Relaxed structures from a DFT study of one CO2 molecule in organosilicate glass (SiCOH) with one methyl group to three Si (modelled as Si30C10O55H30)

They can include metastable forms, forms that only their symmetry keeps from distorting, and reference structures, such as a clean host or a free molecule. Many lattices were held, and may come from another functional. Learned potentials proposed many of the starting structures, and made any amorphous part.

A cell of the film with one added CO2 (11 C, 30 H, 57 O and 30 Si atoms), relaxed in r2SCAN+rVV10:
128
Lattice="12.0068 0.1741 -0.2064 0.1736 11.9403 -0.0098 -0.2065 -0.0116 12.2432" pbc="T T T"
H 2.862 0.482 0.015
O 8.953 1.946 0.033
C 11.287 0.323 0.174
O 6.785 3.458 0.214
O 8.819 8.646 0.219
O 8.807 11.269 0.29
H 11.917 1.189 0.394
Si 3.141 4.947 0.443
O 6.555 10.017 0.403
Si 8.372 3.395 0.457
H 11.894 11.382 0.649
Si 9.558 0.597 0.708
Si 5.083 9.552 0.896
Si 8.099 9.941 0.87
O 3.553 6.259 1.283
O 1.157 8.349 1.271
O 2.5 3.872 1.469
O 5.317 8.135 1.666
C 0.868 7.379 1.857
O 8.685 3.696 1.999
O 4.57 10.616 2.026
O 9.438 0.75 2.33
H 1.669 0.914 2.269
O 4.393 2.26 2.273
O 0.568 6.419 2.449
Si 4.535 6.923 2.369
O 8.253 9.838 2.481
O 6.826 1.23 2.737
Si 2.958 2.942 2.711
O 5.63 5.847 2.881
C 1.683 1.669 3.063
H 0.681 2.1 3.139
H 11.117 9.057 3.13
Si 8.298 1.026 3.436
Si 5.388 1.614 3.374
H 11.286 4.142 3.407
H 0.331 10.172 3.435
Si 8.862 3.846 3.601
O 3.641 7.46 3.605
Si 4.783 10.723 3.627
H 10.468 5.669 3.698
C 11.574 9.799 3.792
O 4.637 0.337 4.025
H 1.907 1.161 4.007
C 10.479 4.611 3.98
Si 7.801 10.183 3.995
O 3.281 3.829 4.063
O 6.189 10.059 4.09
H 10.793 10.513 4.068
O 7.639 4.712 4.184
O 8.696 2.351 4.257
Si 6.381 5.678 4.31
O 3.569 9.992 4.395
O 8.335 11.669 4.389
O 5.56 2.649 4.606
O 6.931 7.101 4.796
Si 3.32 8.448 4.844
H 11.095 2.102 4.872
H 11.849 0.51 5.042
H 10.729 4.553 5.041
O 8.441 9.178 5.082
Si 4.472 3.718 5.175
O 1.778 8.282 5.245
O 5.28 5.107 5.366
Si 0.281 8.852 5.505
C 11.238 1.262 5.551
H 10.261 0.819 5.76
O 11.414 7.736 5.768
Si 7.781 7.928 5.881
O 4.281 8.107 6.083
O 8.977 7.078 6.548
O 3.899 3.26 6.607
O 0.327 9.972 6.694
Si 10.547 7.047 6.934
O 3.652 0.633 7.045
O 1.534 2.208 6.958
O 6.757 8.392 7.029
O 10.975 5.493 7.139
Si 0.068 1.589 7.3
Si 5.177 8.608 7.344
Si 3.082 2.122 7.4
O 5.009 10.223 7.537
O 11.269 2.932 7.903
Si 3.923 11.292 8.035
O 2.49 10.533 8.095
Si 0.877 10.624 8.065
O 0.25 0.239 8.229
O 10.786 7.879 8.303
Si 11.152 4.464 8.387
H 4.668 6.567 8.531
H 8.204 9.248 8.742
C 4.641 7.629 8.799
O 3.231 2.339 9
H 5.354 4.328 8.986
H 3.608 7.877 9.066
O 0.308 9.759 9.31
H 6.969 3.736 9.393
O 9.865 4.642 9.369
O 0.47 4.743 9.435
Si 11.623 8.541 9.528
O 4.312 11.867 9.504
H 5.273 7.773 9.678
C 6.114 4.306 9.775
C 7.974 9.439 9.792
H 6.902 9.28 9.937
H 6.452 5.33 9.961
H 8.173 10.495 10.002
Si 3.688 1.337 10.225
O 0.742 7.291 10.207
O 8.851 6.805 10.57
Si 0.568 5.752 10.71
O 10.58 8.818 10.725
Si 9.676 5.431 10.781
H 1.494 0.487 10.916
Si 9.004 8.398 10.894
O 4.961 1.993 10.975
H 3.89 10.118 10.97
Si 5.451 3.514 11.296
O 11.175 5.789 11.329
H 11.282 12.079 11.326
C 2.305 1.045 11.394
H 3.665 8.402 11.357
O 1.802 5.369 11.637
H 1.894 1.992 11.761
O 8.899 4.507 11.816
C 3.666 9.413 11.774
O 4.186 4.35 11.883
H 2.654 9.611 12.139

A cell of the film with one added CO2 (11 C, 30 H, 57 O and 30 Si atoms), relaxed in r2SCAN+rVV10:
128
Lattice="12.0068 0.1741 -0.2064 0.1736 11.9403 -0.0098 -0.2065 -0.0116 12.2432" pbc="T T T"
H 2.841 0.508 0.041
O 8.936 1.966 0.003
C 11.225 0.28 0.129
H 2.766 9.468 0.067
O 6.763 3.464 0.228
O 8.807 8.675 0.19
O 8.71 11.304 0.254
H 11.876 1.129 0.352
Si 8.353 3.411 0.443
O 6.501 9.965 0.355
Si 3.111 4.949 0.476
H 11.807 11.329 0.608
Si 9.505 0.599 0.67
Si 8.046 9.95 0.831
Si 5.043 9.536 0.918
O 3.536 6.26 1.312
O 2.468 3.883 1.513
O 5.284 8.139 1.717
O 8.688 3.701 1.984
O 4.588 10.634 2.04
O 9.409 0.748 2.295
H 1.642 0.931 2.279
O 4.372 2.257 2.295
Si 4.516 6.908 2.407
O 8.201 9.864 2.443
O 6.807 1.232 2.74
Si 2.943 2.944 2.743
O 5.63 5.84 2.897
H 11.548 8.996 2.984
C 1.671 1.665 3.091
H 0.671 2.093 3.197
Si 8.287 1.025 3.418
Si 5.373 1.611 3.391
H 11.286 4.124 3.379
H 0.501 10.272 3.547
Si 8.865 3.845 3.586
Si 4.782 10.719 3.645
H 10.475 5.663 3.658
O 3.647 7.419 3.671
C 11.747 9.764 3.739
H 10.831 10.341 3.891
O 4.63 0.332 4.05
H 1.913 1.134 4.018
C 10.489 4.608 3.952
Si 7.796 10.183 3.974
O 3.278 3.826 4.094
O 6.188 10.058 4.119
O 8.701 2.347 4.239
O 7.648 4.711 4.181
Si 6.386 5.673 4.324
O 3.568 9.969 4.394
O 8.332 11.668 4.375
O 5.558 2.644 4.622
O 6.931 7.093 4.823
H 11.089 2.095 4.877
Si 3.351 8.432 4.893
H 11.892 0.526 5.038
H 10.748 4.563 5.012
O 8.47 9.163 5.026
Si 4.476 3.714 5.2
O 5.293 5.099 5.384
O 1.833 8.26 5.37
C 11.256 1.255 5.55
Si 0.327 8.846 5.518
H 10.295 0.775 5.753
O 11.423 7.744 5.751
Si 7.808 7.942 5.868
O 4.351 8.132 6.109
O 8.998 7.086 6.538
O 3.903 3.267 6.633
O 0.31 9.985 6.691
Si 10.568 7.051 6.923
O 1.519 2.257 6.974
O 6.817 8.467 7.021
O 3.598 0.641 7.057
O 10.995 5.495 7.129
Si 0.067 1.595 7.305
Si 3.065 2.14 7.419
Si 5.239 8.663 7.359
O 5.043 10.277 7.54
O 8.789 11.965 7.54
C 7.599 0.603 7.569
O 6.588 1.188 7.601
O 11.245 2.928 7.906
Si 3.913 11.304 8.04
O 2.501 10.5 8.077
Si 0.887 10.623 8.059
O 0.286 0.245 8.229
O 10.807 7.879 8.295
Si 11.146 4.466 8.383
H 4.787 6.634 8.596
H 8.259 9.308 8.716
C 4.723 7.7 8.833
O 3.214 2.349 9.019
H 5.307 4.344 9.012
H 3.678 7.924 9.075
O 9.845 4.657 9.347
O 0.326 9.758 9.309
H 6.929 3.771 9.409
O 0.457 4.735 9.447
Si 11.637 8.54 9.524
O 4.271 11.866 9.524
H 5.335 7.889 9.719
C 6.068 4.327 9.8
C 8.02 9.49 9.764
H 6.942 9.368 9.897
H 6.395 5.354 9.995
H 8.26 10.533 9.994
Si 3.667 1.344 10.24
O 0.744 7.284 10.219
O 8.84 6.827 10.546
Si 0.553 5.745 10.723
O 10.592 8.821 10.719
Si 9.653 5.446 10.761
H 1.468 0.513 10.943
Si 9.011 8.418 10.873
O 4.946 1.993 10.987
H 3.651 10.153 11.097
Si 5.42 3.518 11.317
O 11.149 5.787 11.321
H 11.219 12.035 11.281
C 2.285 1.067 11.416
H 3.612 8.402 11.37
O 1.779 5.352 11.655
H 1.884 2.02 11.779
O 8.859 4.528 11.791
O 4.154 4.335 11.923
C 3.556 9.377 11.861

A cell of the film with one added CO2 (11 C, 30 H, 57 O and 30 Si atoms), relaxed in r2SCAN+rVV10:
128
Lattice="12.0068 0.1741 -0.2064 0.1736 11.9403 -0.0098 -0.2065 -0.0116 12.2432" pbc="T T T"
H 2.865 0.506 0.037
O 8.927 1.934 0.028
H 2.82 9.451 0.042
C 11.271 0.328 0.148
O 6.78 3.47 0.231
O 8.817 8.635 0.22
O 8.793 11.259 0.28
H 11.89 1.206 0.351
O 6.544 9.99 0.398
Si 8.368 3.391 0.454
Si 3.14 4.95 0.468
H 11.894 11.403 0.638
Si 9.544 0.587 0.695
Si 5.083 9.532 0.929
Si 8.091 9.93 0.864
O 3.567 6.256 1.309
O 2.503 3.876 1.501
O 5.332 8.123 1.706
O 8.699 3.687 1.996
O 4.59 10.606 2.057
O 9.443 0.734 2.32
H 1.665 0.926 2.262
O 4.4 2.242 2.282
Si 4.549 6.904 2.402
O 8.247 9.844 2.476
O 6.836 1.212 2.736
Si 2.973 2.933 2.729
O 5.653 5.829 2.902
H 11.542 9 2.999
C 1.698 1.658 3.075
H 0.698 2.089 3.183
Si 8.311 1.015 3.432
Si 5.401 1.6 3.38
H 11.307 4.099 3.383
Si 8.883 3.836 3.596
H 10.504 5.645 3.649
H 0.51 10.267 3.555
O 3.677 7.433 3.657
Si 4.8 10.711 3.659
C 11.756 9.764 3.754
H 10.846 10.348 3.918
O 4.654 0.328 4.048
H 1.938 1.124 4.001
C 10.513 4.591 3.953
Si 7.818 10.175 3.998
O 3.307 3.813 4.084
O 6.208 10.051 4.124
O 7.676 4.713 4.194
O 8.715 2.34 4.252
Si 6.408 5.667 4.33
O 3.591 9.971 4.425
O 8.348 11.664 4.396
O 5.593 2.642 4.602
O 6.946 7.091 4.826
H 11.111 2.087 4.88
Si 3.37 8.424 4.893
H 10.774 4.555 5.013
O 8.479 9.164 5.065
H -0.084 0.348 5.243
Si 4.505 3.699 5.19
O 5.313 5.087 5.387
O 1.848 8.244 5.357
Si 0.347 8.838 5.524
C 11.282 1.246 5.55
H 10.325 0.758 5.75
O 11.44 7.739 5.761
Si 7.82 7.926 5.886
O 4.363 8.103 6.111
O 9.013 7.065 6.541
O 3.935 3.232 6.618
O 0.347 9.972 6.701
Si 10.582 7.041 6.929
O 1.547 2.238 6.972
O 6.823 8.428 7.045
O 3.616 0.609 7.06
O 11.017 5.487 7.134
Si 0.092 1.585 7.306
O 6.694 1.051 7.389
Si 3.093 2.114 7.412
Si 5.242 8.624 7.371
C 7.696 0.454 7.466
O 8.876 11.804 7.541
O 5.048 10.237 7.558
O 11.275 2.922 7.908
O 2.515 10.489 8.121
Si 0.901 10.613 8.076
Si 3.933 11.28 8.055
O 0.302 0.237 8.234
O 10.809 7.87 8.302
Si 11.172 4.458 8.387
H 4.747 6.585 8.57
C 4.712 7.647 8.83
H 8.224 9.274 8.753
O 3.248 2.333 9.01
H 5.349 4.322 8.998
H 3.674 7.891 9.084
O 0.317 9.756 9.32
H 6.966 3.744 9.409
O 9.871 4.644 9.353
O 0.481 4.733 9.451
Si 11.633 8.535 9.533
O 4.316 11.858 9.526
H 5.334 7.801 9.715
C 6.107 4.309 9.789
C 7.986 9.443 9.804
H 6.914 9.286 9.943
H 6.438 5.336 9.974
H 8.194 10.492 10.038
Si 3.699 1.335 10.237
O 0.747 7.285 10.227
O 8.853 6.796 10.568
Si 0.572 5.743 10.728
O 10.584 8.81 10.726
Si 9.678 5.421 10.773
H 1.5 0.495 10.933
Si 9.01 8.388 10.897
O 4.971 1.991 10.989
H 3.716 10.159 11.096
Si 5.446 3.517 11.311
O 11.172 5.771 11.331
H 11.262 12.067 11.303
C 2.312 1.056 11.406
H 3.691 8.406 11.351
O 1.803 5.36 11.656
H 1.904 2.01 11.759
O 8.899 4.488 11.8
O 4.179 4.343 11.903
C 3.617 9.375 11.851

A cell of the film with one added CO2 (11 C, 30 H, 57 O and 30 Si atoms), relaxed in r2SCAN+rVV10:
128
Lattice="12.0068 0.1741 -0.2064 0.1736 11.9403 -0.0098 -0.2065 -0.0116 12.2432" pbc="T T T"
O 8.989 2.023 -0.051
C 11.19 0.225 0.005
H 2.873 0.451 0.029
O 8.858 8.739 0.091
H 2.753 9.49 0.129
O 8.629 11.369 0.175
H 11.891 1.016 0.29
O 6.783 3.453 0.252
O 6.495 9.903 0.316
Si 8.38 3.447 0.426
H 11.716 11.219 0.418
Si 3.128 4.904 0.519
Si 9.496 0.614 0.58
Si 8.051 9.974 0.749
Si 5.053 9.48 0.928
O 3.536 6.193 1.401
O 2.502 3.798 1.525
O 5.3 8.077 1.714
O 8.744 3.722 1.964
O 4.638 10.574 2.071
O 9.45 0.742 2.208
H 1.671 0.877 2.31
O 4.422 2.199 2.321
Si 4.565 6.85 2.446
O 8.257 9.871 2.353
O 6.866 1.208 2.755
Si 2.99 2.88 2.764
O 5.704 5.788 2.896
H 11.688 8.931 2.971
C 1.726 1.6 3.132
H 0.731 2.032 3.269
H 11.351 4.142 3.346
Si 8.37 0.998 3.377
Si 5.435 1.568 3.416
H 0.619 10.219 3.54
Si 8.936 3.829 3.567
H 10.526 5.667 3.657
C 11.864 9.707 3.722
Si 4.882 10.664 3.67
O 3.772 7.361 3.76
H 10.938 10.276 3.849
C 10.553 4.607 3.934
Si 7.908 10.153 3.904
H 1.988 1.054 4.045
O 4.715 0.277 4.073
O 3.327 3.787 4.099
O 6.307 10.02 4.097
O 8.804 2.317 4.189
O 7.708 4.658 4.198
Si 6.453 5.63 4.328
O 8.465 11.625 4.316
O 3.709 9.907 4.47
O 5.6 2.603 4.651
O 6.998 7.051 4.826
H 11.128 2.077 4.905
O 8.602 9.094 4.904
H 10.824 4.549 4.991
Si 3.465 8.379 4.977
H 11.878 0.48 5.067
Si 4.523 3.689 5.204
O 5.347 5.069 5.385
O 1.933 8.248 5.415
Si 0.418 8.808 5.519
C 11.275 1.236 5.581
O 11.516 7.7 5.744
H 10.298 0.796 5.795
Si 7.912 7.933 5.809
O 4.42 8.069 6.239
O 9.081 7.085 6.523
O 3.941 3.274 6.649
O 1.991 5.588 6.681
O 0.366 9.959 6.684
Si 10.649 7.02 6.916
O 6.945 8.552 6.934
O 3.672 0.662 7.038
O 1.556 2.245 6.982
O 11.029 5.455 7.143
Si 0.11 1.57 7.323
Si 3.103 2.136 7.423
Si 5.392 8.719 7.377
O 5.135 10.33 7.463
C 2.586 5.568 7.686
O 11.281 2.89 7.937
O 2.587 10.494 8.022
Si 0.972 10.595 8.04
Si 3.99 11.312 8.004
O 0.351 0.212 8.232
O 10.911 7.852 8.282
Si 11.165 4.43 8.401
H 8.375 9.303 8.604
O 3.178 5.549 8.693
H 5.314 6.853 8.948
O 3.241 2.33 9.025
H 5.354 4.378 9.046
C 5.065 7.915 8.987
H 4.003 7.995 9.236
O 0.452 9.713 9.296
H 6.956 3.73 9.437
O 9.861 4.639 9.355
O 0.477 4.688 9.472
Si 11.752 8.501 9.511
O 4.332 11.858 9.499
C 8.264 9.613 9.644
C 6.114 4.312 9.829
H 5.641 8.372 9.797
H 7.199 9.746 9.848
H 8.731 10.597 9.76
H 6.481 5.32 10.048
Si 3.702 1.318 10.24
O 0.843 7.228 10.203
O 8.892 6.877 10.47
Si 9.664 5.478 10.74
Si 0.589 5.709 10.743
O 10.72 8.788 10.714
Si 9.115 8.464 10.796
H 1.507 0.45 10.925
O 4.96 1.986 11.004
H 3.639 10.098 11.119
H 11.184 12.059 11.147
Si 5.44 3.509 11.339
O 11.162 5.802 11.308
C 2.317 1.009 11.404
H 3.533 8.358 11.433
O 1.775 5.307 11.72
H 1.906 1.957 11.77
O 8.831 4.607 11.782
O 4.178 4.332 11.946
C 3.528 9.345 11.904

A cell of the film with one added CO2 (11 C, 30 H, 57 O and 30 Si atoms), relaxed in r2SCAN+rVV10:
128
Lattice="12.0068 0.1741 -0.2064 0.1736 11.9403 -0.0098 -0.2065 -0.0116 12.2432" pbc="T T T"
C 11.083 0.334 -0.016
H 2.584 0.505 0.027
O 8.824 2.061 -0.032
O 8.665 8.748 0.088
H 2.638 9.358 0.096
O 8.558 11.385 0.163
H 11.757 1.148 0.263
O 6.634 3.499 0.333
O 6.36 10.036 0.326
Si 8.239 3.494 0.441
H 11.647 11.34 0.391
Si 9.382 0.66 0.577
Si 2.974 4.961 0.586
Si 7.92 10.022 0.748
Si 4.925 9.55 0.903
O 3.416 6.253 1.436
O 2.332 3.87 1.596
O 5.215 8.127 1.639
O 8.657 3.811 1.958
O 4.458 10.598 2.068
O 9.337 0.767 2.205
H 1.561 0.889 2.291
O 4.287 2.275 2.313
Si 4.482 6.934 2.425
O 8.133 9.915 2.351
O 6.752 1.278 2.711
Si 2.842 2.907 2.792
O 5.62 5.873 2.877
H 11.654 8.983 2.986
C 1.596 1.599 3.123
H 0.593 2.015 3.254
Si 8.245 1.043 3.357
Si 5.325 1.638 3.383
H 11.237 4.213 3.407
Si 8.818 3.881 3.568
H 0.529 10.299 3.582
H 10.392 5.731 3.705
O 3.701 7.491 3.723
C 11.796 9.756 3.749
Si 4.74 10.729 3.656
Si 7.764 10.2 3.897
H 10.849 10.287 3.876
O 4.61 0.345 4.038
H 1.854 1.044 4.032
C 10.419 4.669 3.975
O 6.16 10.061 4.07
O 8.691 2.361 4.158
O 3.168 3.772 4.157
O 7.577 4.686 4.212
Si 6.334 5.684 4.322
O 8.304 11.68 4.304
O 3.564 10.016 4.494
O 5.505 2.665 4.622
O 6.909 7.086 4.837
O 8.463 9.157 4.909
H 11.037 2.197 4.968
H 10.66 4.603 5.039
Si 3.381 8.468 4.966
H 11.652 0.541 5.11
Si 4.411 3.717 5.212
O 5.191 5.125 5.338
O 1.866 8.272 5.439
Si 0.358 8.855 5.542
C 11.14 1.348 5.643
O 11.474 7.739 5.766
Si 7.82 7.973 5.819
H 10.135 1.004 5.9
O 4.375 8.155 6.182
O 9.036 7.156 6.488
O 3.91 3.272 6.677
O 0.296 10.003 6.706
Si 10.585 7.075 6.927
O 1.539 2.199 6.967
O 8.394 3.226 7.046
O 6.866 8.56 6.97
O 3.68 0.652 7.126
C 7.81 4.225 7.21
O 10.964 5.506 7.156
Si 0.064 1.62 7.352
O 7.221 5.22 7.376
Si 5.304 8.674 7.406
Si 3.075 2.131 7.455
O 5.051 10.267 7.667
O 11.323 2.969 8.003
O 2.489 10.528 8.077
Si 0.876 10.64 8.074
Si 3.914 11.304 8.111
O 0.26 0.256 8.258
O 10.823 7.894 8.303
Si 11.128 4.505 8.434
H 5.044 6.584 8.58
H 8.215 9.399 8.614
C 4.902 7.633 8.86
O 3.18 2.357 9.058
H 5.181 4.259 9.104
H 3.848 7.765 9.13
O 0.319 9.781 9.328
O 9.789 4.687 9.355
O 0.399 4.822 9.524
H 6.758 3.593 9.556
Si 11.603 8.582 9.551
O 4.199 11.872 9.609
H 5.519 7.837 9.739
C 8.003 9.611 9.661
H 6.92 9.585 9.803
C 5.932 4.23 9.897
H 8.325 10.637 9.875
H 6.329 5.239 10.042
Si 3.549 1.344 10.306
O 0.682 7.343 10.331
O 8.756 6.905 10.453
Si 9.533 5.514 10.741
O 10.512 8.889 10.696
Si 0.447 5.807 10.819
Si 8.923 8.498 10.787
H 1.296 0.542 10.863
H 10.891 0.23 11.136
O 4.773 1.98 11.151
H 3.429 10.221 11.159
H 3.545 8.46 11.3
C 2.093 1.077 11.387
Si 5.266 3.507 11.443
O 11.009 5.848 11.359
H 1.687 2.034 11.733
O 8.662 4.627 11.74
O 1.629 5.39 11.792
C 3.418 9.387 11.866
O 4.011 4.358 12.014

A cell of the film (10 C, 30 H, 55 O and 30 Si atoms), relaxed in r2SCAN+rVV10:
125
Lattice="12.0068 0.1741 -0.2064 0.1736 11.9403 -0.0098 -0.2065 -0.0116 12.2432" pbc="T T T"
H 2.781 0.506 0.044
O 8.94 1.98 -0.019
C 11.209 0.267 0.098
H 2.75 9.432 0.079
O 6.755 3.455 0.234
O 8.796 8.689 0.156
O 8.684 11.318 0.231
H 11.871 1.105 0.337
Si 8.349 3.421 0.424
O 6.484 9.968 0.352
Si 3.096 4.949 0.504
Si 9.494 0.603 0.642
H 11.778 11.305 0.567
Si 8.035 9.958 0.809
Si 5.032 9.527 0.919
O 3.509 6.259 1.345
O 2.459 3.873 1.534
O 5.284 8.124 1.705
O 8.704 3.72 1.96
O 4.572 10.614 2.051
O 9.409 0.75 2.266
H 1.636 0.926 2.299
O 4.372 2.259 2.308
Si 4.515 6.907 2.417
O 8.208 9.86 2.419
O 6.811 1.235 2.743
Si 2.941 2.936 2.762
O 5.628 5.834 2.898
H 11.618 8.986 2.969
C 1.672 1.656 3.115
H 0.673 2.086 3.228
Si 8.299 1.023 3.402
Si 5.379 1.61 3.398
H 11.294 4.147 3.368
Si 8.874 3.85 3.564
H 10.472 5.68 3.647
H 0.538 10.278 3.551
O 3.669 7.43 3.69
C 11.788 9.757 3.727
Si 4.793 10.713 3.651
C 10.491 4.623 3.939
H 10.858 10.317 3.858
O 4.64 0.326 4.049
H 1.918 1.12 4.038
Si 7.814 10.179 3.953
O 3.277 3.822 4.112
O 6.206 10.055 4.105
O 8.723 2.349 4.209
O 7.648 4.699 4.164
Si 6.393 5.666 4.319
O 3.59 9.973 4.428
O 8.361 11.659 4.35
O 5.558 2.637 4.636
O 6.945 7.083 4.819
H 11.077 2.106 4.897
Si 3.373 8.434 4.919
H 10.746 4.577 5
O 8.488 9.152 5
H 11.804 0.499 5.056
Si 4.481 3.714 5.21
O 5.303 5.096 5.387
O 1.855 8.26 5.395
Si 0.347 8.845 5.516
C 11.22 1.265 5.575
O 11.439 7.743 5.74
H 10.237 0.841 5.802
Si 7.828 7.938 5.855
O 4.37 8.125 6.136
O 9.019 7.086 6.53
O 3.911 3.275 6.65
O 0.31 9.986 6.688
O 1.545 2.202 6.948
Si 10.589 7.05 6.915
O 6.844 8.471 7.009
O 3.681 0.652 7.077
O 11.021 5.495 7.122
Si 0.079 1.588 7.308
Si 3.084 2.13 7.424
Si 5.271 8.655 7.376
O 5.06 10.263 7.579
O 11.289 2.936 7.915
O 2.511 10.522 8.047
Si 0.898 10.622 8.053
Si 3.936 11.302 8.055
O 0.277 0.238 8.236
O 10.836 7.877 8.287
Si 11.165 4.473 8.383
H 4.854 6.616 8.61
H 8.271 9.317 8.678
C 4.783 7.68 8.851
O 3.195 2.342 9.027
H 5.267 4.345 9.034
H 3.738 7.892 9.104
O 9.854 4.666 9.332
O 0.357 9.75 9.306
H 6.882 3.731 9.407
O 0.467 4.746 9.457
Si 11.656 8.539 9.523
O 4.255 11.863 9.548
H 5.402 7.873 9.731
C 8.049 9.522 9.726
C 6.04 4.308 9.809
H 6.969 9.438 9.866
H 8.318 10.563 9.938
H 6.395 5.326 9.999
O 0.755 7.285 10.238
Si 3.636 1.34 10.258
O 8.842 6.846 10.511
Si 9.643 5.459 10.741
Si 0.549 5.748 10.739
O 10.601 8.83 10.706
Si 9.015 8.437 10.842
H 1.429 0.509 10.93
O 4.903 1.994 11.019
H 3.616 10.16 11.117
H 11.208 12.037 11.248
Si 5.398 3.515 11.338
O 11.134 5.792 11.32
C 2.239 1.064 11.414
H 3.612 8.405 11.357
O 1.761 5.346 11.684
H 1.831 2.017 11.768
O 8.827 4.546 11.758
C 3.539 9.369 11.867
O 4.148 4.35 11.951

A cell of the film with one added CO2 (11 C, 30 H, 57 O and 30 Si atoms), relaxed in r2SCAN+rVV10:
128
Lattice="11.9281 0.253 0.5191 0.2599 12.0237 -0.0703 0.5195 -0.0606 11.5323" pbc="T T T"
Si 0.048 2.171 -0.013
O 7.979 9.695 0.298
Si 4.706 11.124 0.381
O 6.232 11.67 0.379
O 10.502 1.774 0.46
C 0.572 9.722 0.454
O 1.038 1.078 0.623
H 11.83 10.754 0.592
H 12.013 9.004 0.827
O 3.479 0.228 1.045
O 5.223 7.264 1.117
Si 9.076 5.819 1.248
O 8.536 7.343 1.197
O 4.593 9.799 1.287
O 4.281 3.035 1.365
O 12.017 3.765 1.397
H 6.923 4.691 1.541
Si 12.009 5.377 1.606
Si 8.174 8.834 1.656
Si 2.085 0.62 1.759
H 8.268 3.656 2.044
O 10.516 5.834 2.014
C 7.888 4.684 2.058
Si 5.234 8.551 2.086
Si 0.972 9.964 2.233
O 1.097 5.536 2.251
H 10 0.542 2.357
O 6.776 8.848 2.492
O 1.739 11.39 2.493
O 9.332 9.48 2.551
O 1.928 8.77 2.749
O 2.398 1.836 2.777
Si 3.648 2.883 2.849
H 8.369 0.45 3.01
H 7.721 4.977 3.1
C 9.421 0.251 3.236
H 6.1 11.502 3.207
O 3.114 4.299 3.381
O 4.4 8.225 3.412
Si 9.979 10.523 3.617
Si 1.84 5.268 3.675
O 11.574 10.221 3.69
H 4.407 11.334 3.706
O 4.795 2.341 3.826
Si 2.858 8.206 3.954
H 9.721 0.895 4.071
C 5.419 11.556 4.064
O 2.425 6.67 4.238
H 0.362 3.526 4.559
H 7.598 1.755 4.678
H 5.705 10.77 4.77
Si 5.234 1.199 4.914
C 0.711 4.504 4.907
O 8.109 7.282 4.868
H 5.095 6.202 5.015
O 9.35 10.204 5.074
H 2.778 10.288 5.238
H 6.197 4.844 5.325
C 7.204 7.913 5.256
C 6.913 1.656 5.525
H 4.453 4.635 5.484
C 2.781 9.219 5.48
H 11.763 5.387 5.61
O 6.29 8.524 5.649
H 0.411 0.569 5.66
C 5.275 5.335 5.655
H 1.226 4.356 5.863
H 6.908 2.616 6.048
O 4.125 1.249 6.132
H 11.736 8.651 6.117
H 1.904 9.006 6.097
H 3.672 9.02 6.083
H 7.329 0.909 6.21
H 10.38 7.639 6.63
Si 9.76 9.991 6.628
C 0.475 0.646 6.752
C 10.91 8.576 6.832
H 0.883 1.627 7
H 1.443 11.91 7.029
O 10.336 11.367 7.246
Si 5.378 5.755 7.429
O 8.34 9.684 7.358
Si 3.978 1.318 7.724
O 9.777 1.936 7.753
O 6.842 6.404 7.796
H 11.325 8.516 7.843
O 4.216 6.806 7.881
Si 10.751 0.633 8.006
O 5.912 10.475 8.046
O 2.85 2.414 8.114
O 5.204 4.399 8.336
O 3.761 11.91 8.257
O 5.393 1.764 8.397
O 7.578 3.288 8.407
O 3.576 9.282 8.613
Si 7.344 9.938 8.574
Si 9.117 2.987 8.787
O 9.969 4.362 8.781
Si 4.495 10.595 8.832
Si 6.058 3.148 8.919
O 1.982 4.691 9.037
Si 3.542 7.719 9.032
O 9.039 6.777 9.24
Si 7.442 6.979 9.188
O 1.994 7.291 9.25
O 7.083 8.542 9.346
Si 2.312 3.162 9.43
O 11.617 6.298 9.518
O 10.793 0.419 9.641
Si 1.171 5.958 9.645
O 7.973 10.992 9.633
Si 10.133 5.679 9.707
O 0.959 2.452 9.978
O 9.125 2.344 10.276
O 6.7 6.223 10.419
O 4.367 7.542 10.417
O 4.772 10.73 10.41
O 5.984 3.165 10.542
O 3.367 3.041 10.654
Si 10.012 1.132 10.875
O 9.893 5.272 11.248
O 1.061 5.802 11.249
Si 5.338 6.552 11.248
Si 8.132 11.087 11.242
Si 4.687 3.58 11.423
H 1.998 9.67 11.37
O 4.552 5.181 11.523
O 9.317 12.118 11.583
